Relaxed structures: Pm-3m YPd3(100) on P4/mbm Nb3B2(100)

5 cells of YPd3(100) on 4 of Nb3B2(100), with [02-1] along [01-2]; the film is strained by +1.9% and −4.0% in the plane and +1.3% along its normal. The learned potential PET-MAD placed the film on the substrate, for up to three pairs of terminations. DFT then relaxed up to 6 Å on each side of the interface, with the rest of the substrate held and the rest of the film rigid, and the same atoms of each slab alone.

The interface (32 B, 48 Nb, 45 Pd and 15 Y atoms), relaxed in r2SCAN+rVV10:
140
Lattice="6.578 6.195 0 -6.578 6.195 0 0 0 38.4" pbc="T T F"
B -0.005 2.503 7.521
B -3.294 8.698 7.521
B -0.005 8.698 7.521
B 3.284 8.698 7.521
Nb -1.647 4.107 7.758
Nb 1.642 4.107 7.758
Nb -1.647 10.302 7.758
Nb 1.642 10.302 7.758
Nb -4.936 7.259 8.52
Nb -1.647 7.259 8.52
Nb 1.642 7.259 8.52
Nb 4.931 7.259 8.52
B -3.29 5.501 9.051
B -0.001 5.501 9.051
B 3.288 5.501 9.051
B -0.001 11.696 9.051
Nb 0 3.086 9.722
Nb -3.289 9.281 9.722
Nb 0 9.281 9.722
Nb 3.289 9.281 9.722
B -0.001 0.643 10.298
B -3.29 6.838 10.298
B -0.001 6.838 10.298
B 3.288 6.838 10.298
Nb -4.933 5.101 10.799
Nb -1.644 5.101 10.799
Nb 1.645 5.101 10.799
Nb 4.934 5.101 10.799
Nb -1.644 1.97 11.654
Nb 1.645 1.97 11.654
Nb -1.644 8.165 11.654
Nb 1.645 8.165 11.654
B -3.288 3.756 12.142
B 0.001 3.756 12.142
B 3.29 3.756 12.142
B 0.001 9.951 12.142
Nb 0 0 12.762
Nb -3.289 6.195 12.762
Nb 0 6.195 12.762
Nb 3.289 6.195 12.762
B 0 2.443 13.416
B -3.289 8.639 13.416
B 0 8.639 13.416
B 3.289 8.639 13.416
Nb -1.645 4.208 13.873
Nb 1.645 4.21 13.876
Nb -1.644 10.405 13.884
Nb 1.644 10.404 13.875
Nb -4.937 7.312 14.735
Nb -1.639 7.316 14.741
Nb 1.647 7.306 14.755
Nb 4.929 7.298 14.762
B -3.287 5.546 15.194
B -0.005 5.543 15.203
B 3.286 5.54 15.226
B -0.01 11.733 15.209
Nb -0.016 3.074 15.861
Nb -3.285 9.275 15.869
Nb 0.012 9.273 15.866
Nb 3.303 9.267 15.894
B -0.017 0.662 16.533
B -3.291 6.885 16.547
B 0.005 6.87 16.537
B 3.282 6.843 16.583
Nb 1.615 5.109 16.944
Nb -4.917 5.156 16.894
Nb -1.659 5.16 16.923
Nb 4.914 5.107 16.988
Nb 1.602 1.997 17.784
Nb -1.622 8.182 17.818
Nb 1.676 8.162 17.829
Nb -1.649 1.94 17.875
B -0.111 3.808 18.137
B 0.07 10.008 18.147
B -3.216 3.824 18.23
B 3.256 3.772 18.187
Nb -0.014 6.22 18.951
Nb -3.369 6.301 19.033
Nb 0.003 12.297 18.951
Nb 3.101 5.936 19.142
Pd 1.758 10.395 19.613
Pd -1.612 4.258 19.704
Pd 1.2 4.07 19.81
Pd -3.144 8.963 20.135
Pd 3.388 8.411 20.227
Pd -0.788 9.987 20.163
Pd 1.091 1.481 20.616
Pd 0.839 7.89 20.637
Pd 5.018 6.49 20.838
Pd -1.638 6.833 20.827
Y -1.065 2.408 22.503
Pd -2.382 4.769 22.509
Pd 1.585 3.448 22.569
Y 4.117 4.639 22.608
Y 0.354 5.894 22.58
Pd 2.89 7.23 22.639
Y 1.581 9.784 22.569
Pd -6.333 5.991 22.726
Y -3.703 7.186 22.683
Pd -1.005 8.52 22.726
Pd -3.006 2.913 24.616
Pd -0.396 4.122 24.637
Pd -1.685 6.585 24.636
Pd 4.848 6.622 24.609
Pd 0.95 7.847 24.633
Pd 0.908 1.663 24.656
Pd 2.234 5.349 24.652
Pd -4.326 5.356 24.672
Pd -3.029 9.066 24.678
Pd -0.39 10.337 24.686
Y -1.046 2.266 26.704
Pd 1.586 3.507 26.71
Pd -2.361 4.746 26.71
Y 4.216 4.744 26.704
Pd -6.308 5.985 26.71
Y 0.269 5.983 26.704
Y -3.677 7.222 26.704
Pd 2.901 7.224 26.71
Pd -1.046 8.463 26.71
Y 1.585 9.7 26.704
Pd 0.927 1.648 28.787
Pd -3.019 2.887 28.787
Pd -0.388 4.125 28.808
Pd -4.335 5.364 28.808
Pd 2.243 5.365 28.787
Pd -1.704 6.604 28.787
Pd 4.875 6.603 28.808
Pd 0.928 7.842 28.808
Pd -3.019 9.081 28.808
Pd -0.388 10.321 28.787
Pd 1.584 3.508 30.673
Pd -2.363 4.747 30.673
Pd -6.309 5.986 30.673
Pd 2.9 7.225 30.673
Pd -1.047 8.464 30.673
Y -1.048 2.272 30.932
Y 4.214 4.75 30.932
Y 0.267 5.989 30.932
Y -3.679 7.228 30.932
Y 1.583 9.706 30.932

The strained slab of Pm-3m YPd3(100) alone (45 Pd and 15 Y atoms), relaxed in r2SCAN+rVV10:
60
Lattice="6.578 6.195 0 -6.578 6.195 0 0 0 24" pbc="T T F"
Pd 0.904 1.69 6.846
Pd -3.043 2.929 6.846
Pd -0.412 4.167 6.83
Pd -4.359 5.406 6.83
Pd 2.219 5.407 6.846
Pd -1.728 6.646 6.846
Pd 4.851 6.645 6.83
Pd 0.904 7.884 6.83
Pd -3.043 9.123 6.83
Pd -0.412 10.363 6.846
Y -1.069 2.307 8.813
Pd 1.563 3.548 8.848
Pd -2.384 4.787 8.848
Y 4.194 4.785 8.813
Pd -6.331 6.026 8.848
Y 0.247 6.024 8.813
Y -3.7 7.263 8.813
Pd 2.878 7.265 8.848
Pd -1.068 8.504 8.848
Y 1.562 9.741 8.813
Pd 0.905 1.688 10.905
Pd -3.041 2.927 10.905
Pd -0.41 4.165 10.908
Pd -4.357 5.404 10.908
Pd 2.221 5.405 10.905
Pd -1.726 6.644 10.905
Pd 4.852 6.643 10.908
Pd 0.905 7.882 10.908
Pd -3.041 9.121 10.908
Pd -0.41 10.361 10.905
Y -1.067 2.304 12.943
Pd 1.565 3.545 12.949
Pd -2.382 4.784 12.949
Y 4.196 4.782 12.943
Pd -6.328 6.023 12.949
Y 0.249 6.021 12.943
Y -3.698 7.26 12.943
Pd 2.881 7.262 12.949
Pd -1.066 8.501 12.949
Y 1.564 9.738 12.943
Pd 0.907 1.687 15.025
Pd -3.04 2.926 15.025
Pd -0.408 4.164 15.047
Pd -4.355 5.403 15.047
Pd 2.222 5.404 15.025
Pd -1.724 6.643 15.025
Pd 4.854 6.642 15.047
Pd 0.907 7.881 15.047
Pd -3.04 9.12 15.047
Pd -0.409 10.36 15.025
Pd 1.564 3.547 16.911
Pd -2.383 4.786 16.911
Pd -6.33 6.025 16.911
Pd 2.879 7.264 16.911
Pd -1.068 8.503 16.911
Y -1.069 2.311 17.17
Y 4.194 4.789 17.17
Y 0.247 6.028 17.17
Y -3.7 7.267 17.17
Y 1.562 9.745 17.17

The interface (32 B, 48 Nb, 45 Pd and 15 Y atoms), relaxed in r2SCAN+rVV10:
140
Lattice="6.578 6.195 0 -6.578 6.195 0 0 0 38.4" pbc="T T F"
Nb -4.933 7.134 7.523
Nb -1.644 7.134 7.523
Nb 1.644 7.134 7.523
Nb 4.933 7.134 7.523
B -3.289 5.634 8.016
B -0.001 5.634 8.016
B 3.289 5.634 8.016
B -0.001 11.829 8.016
Nb -3.288 3.101 8.337
Nb 0.001 3.101 8.337
Nb 3.29 3.101 8.337
Nb 0.001 9.296 8.337
B -0.001 0.735 9.201
B -3.29 6.93 9.201
B -0.001 6.93 9.201
B 3.288 6.93 9.201
Nb -4.933 5.103 9.616
Nb -1.644 5.103 9.616
Nb 1.645 5.103 9.616
Nb 4.934 5.103 9.616
Nb -1.643 2.001 10.461
Nb 1.646 2.001 10.461
Nb -1.643 8.196 10.461
Nb 1.646 8.196 10.461
B -3.289 3.747 10.905
B 0 3.747 10.905
B 3.289 3.747 10.905
B 0 9.942 10.905
Nb 0 0.007 11.575
Nb -3.289 6.202 11.575
Nb 0 6.202 11.575
Nb 3.289 6.202 11.575
B 0 2.443 12.214
B -3.289 8.638 12.214
B 0 8.638 12.214
B 3.289 8.638 12.214
Nb -1.644 4.204 12.666
Nb 1.645 4.204 12.666
Nb -1.644 10.399 12.666
Nb 1.645 10.399 12.666
Nb -4.934 7.302 13.55
Nb -1.644 7.302 13.55
Nb 1.645 7.302 13.55
Nb 4.934 7.302 13.55
B -3.29 5.543 14.023
B -0.001 5.541 14.022
B 3.287 5.539 14.022
B -0.002 11.738 14.028
Nb -3.299 3.106 14.643
Nb -0.002 3.103 14.642
Nb 3.284 3.106 14.65
Nb -0.006 9.302 14.645
B -0.007 0.645 15.344
B -3.295 6.844 15.337
B -0.006 6.84 15.343
B 3.276 6.839 15.334
Nb -4.935 5.122 15.772
Nb -1.649 5.117 15.766
Nb 1.638 5.112 15.773
Nb 4.924 5.12 15.772
Nb -1.673 1.976 16.603
Nb 1.643 1.974 16.615
Nb -1.652 8.169 16.62
Nb 1.637 8.165 16.614
B -3.293 3.834 17.012
B 3.262 3.822 17.04
B -0.01 3.85 17.003
B 0.007 10.044 17.006
Nb -0.023 0.083 17.95
Nb -3.265 6.239 17.928
Nb 3.252 6.209 17.929
Nb -0.019 6.251 17.917
B -0.018 2.528 18.156
B 0.014 8.735 18.215
B 3.234 8.718 18.221
B -3.343 8.718 18.259
Nb -1.64 4.029 18.711
Nb -1.627 10.247 18.685
Nb 1.625 10.311 18.712
Nb 1.579 4.076 18.768
Pd 4.141 7.794 19.965
Pd -2.39 7.905 20.055
Pd 1.664 6.671 20.218
Pd 0.131 2.379 20.298
Pd -4.718 6.525 20.258
Pd -0.87 5.644 20.535
Pd 5.853 5.684 20.541
Pd 0.192 9.019 20.468
Pd -3.362 4.185 20.722
Pd 3.285 4.419 20.679
Y 2.414 2.36 22.436
Pd 1.103 4.867 22.429
Pd -2.841 6.121 22.543
Pd 2.364 8.539 22.5
Y -1.436 3.579 22.565
Y 3.744 6.208 22.623
Pd -1.514 9.827 22.603
Y 1.096 11.036 22.573
Pd -0.182 1.135 22.698
Y -0.247 7.343 22.656
Pd 0.49 3.04 24.595
Pd -3.493 4.241 24.577
Pd 3.062 4.242 24.558
Pd -0.886 5.472 24.61
Pd 5.702 5.474 24.64
Pd -4.79 6.733 24.606
Pd 1.745 6.705 24.61
Pd -2.211 7.97 24.608
Pd 4.39 7.989 24.64
Pd 0.461 9.198 24.63
Pd -0.211 1.151 26.672
Y 2.42 2.388 26.666
Y -1.527 3.627 26.666
Pd 1.105 4.868 26.672
Pd -2.842 6.107 26.672
Y 3.735 6.105 26.666
Y -0.211 7.344 26.666
Pd 2.421 8.585 26.672
Pd -1.526 9.824 26.672
Y 1.104 11.061 26.666
Pd 0.447 3.01 28.749
Pd -3.5 4.249 28.749
Pd 5.709 5.488 28.749
Pd 1.762 6.727 28.749
Pd -2.184 7.966 28.749
Pd 3.078 4.247 28.77
Pd -0.869 5.487 28.77
Pd -4.816 6.726 28.77
Pd 4.394 7.965 28.77
Pd 0.447 9.204 28.77
Pd -0.212 1.153 30.635
Pd 1.103 4.87 30.635
Pd -2.844 6.109 30.635
Pd 2.419 8.586 30.635
Pd -1.528 9.825 30.635
Y 2.418 2.394 30.894
Y -1.529 3.634 30.894
Y 3.734 6.112 30.894
Y -0.213 7.35 30.894
Y 1.102 11.068 30.894

The interface (32 B, 48 Nb, 45 Pd and 15 Y atoms), relaxed in r2SCAN+rVV10:
140
Lattice="6.578 6.195 0 -6.578 6.195 0 0 0 38.4" pbc="T T F"
Nb -0.001 0.138 7.499
Nb -3.29 6.333 7.499
Nb -0.001 6.333 7.499
Nb 3.288 6.333 7.499
B 0 2.314 8.318
B -3.289 8.509 8.318
B 0 8.509 8.318
B 3.289 8.509 8.318
Nb -1.643 4.157 8.575
Nb 1.646 4.157 8.575
Nb -1.643 10.352 8.575
Nb 1.646 10.352 8.575
Nb -4.933 7.239 9.459
Nb -1.644 7.239 9.459
Nb 1.645 7.239 9.459
Nb 4.934 7.239 9.459
B -3.29 5.496 9.839
B -0.001 5.496 9.839
B 3.288 5.496 9.839
B -0.001 11.691 9.839
Nb -3.289 3.108 10.528
Nb 0 3.108 10.528
Nb 3.289 3.108 10.528
Nb 0 9.303 10.528
B 0 0.637 11.217
B -3.289 6.832 11.217
B 0 6.832 11.217
B 3.289 6.832 11.217
Nb -4.933 5.087 11.639
Nb -1.644 5.087 11.639
Nb 1.645 5.087 11.639
Nb 4.934 5.087 11.639
Nb -1.644 1.992 12.539
Nb 1.645 1.992 12.539
Nb -1.644 8.187 12.539
Nb 1.645 8.187 12.539
B -3.289 3.752 12.972
B 0 3.752 12.972
B 3.289 3.752 12.972
B 0 9.947 12.972
Nb 0 0 13.626
Nb -3.289 6.195 13.626
Nb 0 6.195 13.626
Nb 3.289 6.195 13.626
B -0.001 2.456 14.296
B -3.293 8.648 14.281
B 3.288 8.649 14.281
B 0.002 8.652 14.293
Nb -1.635 4.224 14.758
Nb 1.639 4.223 14.757
Nb -1.64 10.415 14.755
Nb 1.645 10.418 14.755
Nb -4.936 7.308 15.59
Nb -1.639 7.316 15.579
Nb 1.639 7.31 15.59
Nb 4.932 7.311 15.584
B -3.271 5.548 16.085
B 3.287 5.547 16.09
B 0.011 5.552 16.11
B 0.006 11.732 16.108
Nb 3.274 3.092 16.72
Nb 3.288 9.292 16.722
Nb -0.01 3.113 16.773
Nb 0.005 9.298 16.78
B -0.014 0.691 17.323
B -3.288 6.88 17.316
B -0.006 6.914 17.311
B 3.281 6.887 17.309
Nb -1.63 5.203 17.85
Nb 4.92 5.183 17.845
Nb -4.894 5.175 17.855
Nb 1.66 5.19 17.881
Nb -1.675 1.927 18.646
Nb 1.602 1.891 18.635
Nb -1.685 8.118 18.659
Nb 1.645 8.073 18.694
B -3.253 3.7 18.943
B 3.341 3.696 18.93
B 0.008 3.798 19.193
B 0.025 9.951 19.166
Pd 0.062 12.246 19.866
Pd 3.329 6.438 20.075
Pd -3.412 6.674 20.251
Pd 0.603 5.684 20.393
Pd 1.91 10.222 20.445
Pd -1.863 4.393 20.454
Pd -1.816 10.378 20.47
Pd 2.14 3.477 20.655
Pd -0.153 8.245 20.745
Pd -0.282 2.24 20.828
Y -2.572 2.587 22.542
Pd 5.409 6.378 22.503
Y -1.207 6.35 22.633
Pd -3.735 5.11 22.724
Y 2.81 5.182 22.705
Y -5.016 7.543 22.655
Pd 1.477 7.571 22.706
Pd -2.462 8.838 22.663
Y 0.156 10.162 22.744
Pd 0.182 3.952 22.773
Pd -0.504 2.011 24.647
Pd 2.15 3.267 24.703
Pd -1.81 4.485 24.696
Pd 4.778 4.531 24.7
Pd -5.746 5.77 24.726
Pd 0.826 5.767 24.739
Pd -3.102 6.989 24.724
Pd 3.487 7.006 24.697
Pd -0.499 8.231 24.69
Pd 2.145 9.462 24.708
Y 1.489 1.415 26.762
Y -2.458 2.654 26.762
Pd 0.174 3.895 26.768
Pd -3.773 5.134 26.768
Y 2.804 5.132 26.762
Y -1.143 6.371 26.762
Pd 5.436 6.373 26.768
Pd 1.489 7.612 26.768
Pd -2.458 8.851 26.768
Y 0.173 10.088 26.762
Pd -0.484 2.037 28.844
Pd 4.778 4.515 28.844
Pd 0.831 5.754 28.844
Pd -3.116 6.993 28.844
Pd 2.147 9.471 28.844
Pd 2.147 3.275 28.866
Pd -1.8 4.514 28.866
Pd -5.747 5.753 28.866
Pd 3.463 6.992 28.866
Pd -0.484 8.231 28.866
Pd 0.172 3.897 30.73
Pd -3.775 5.136 30.73
Pd 5.434 6.375 30.73
Pd 1.488 7.614 30.73
Pd -2.459 8.853 30.73
Y 1.487 1.422 30.989
Y -2.46 2.661 30.989
Y 2.802 5.139 30.989
Y -1.145 6.378 30.989
Y 0.171 10.095 30.989
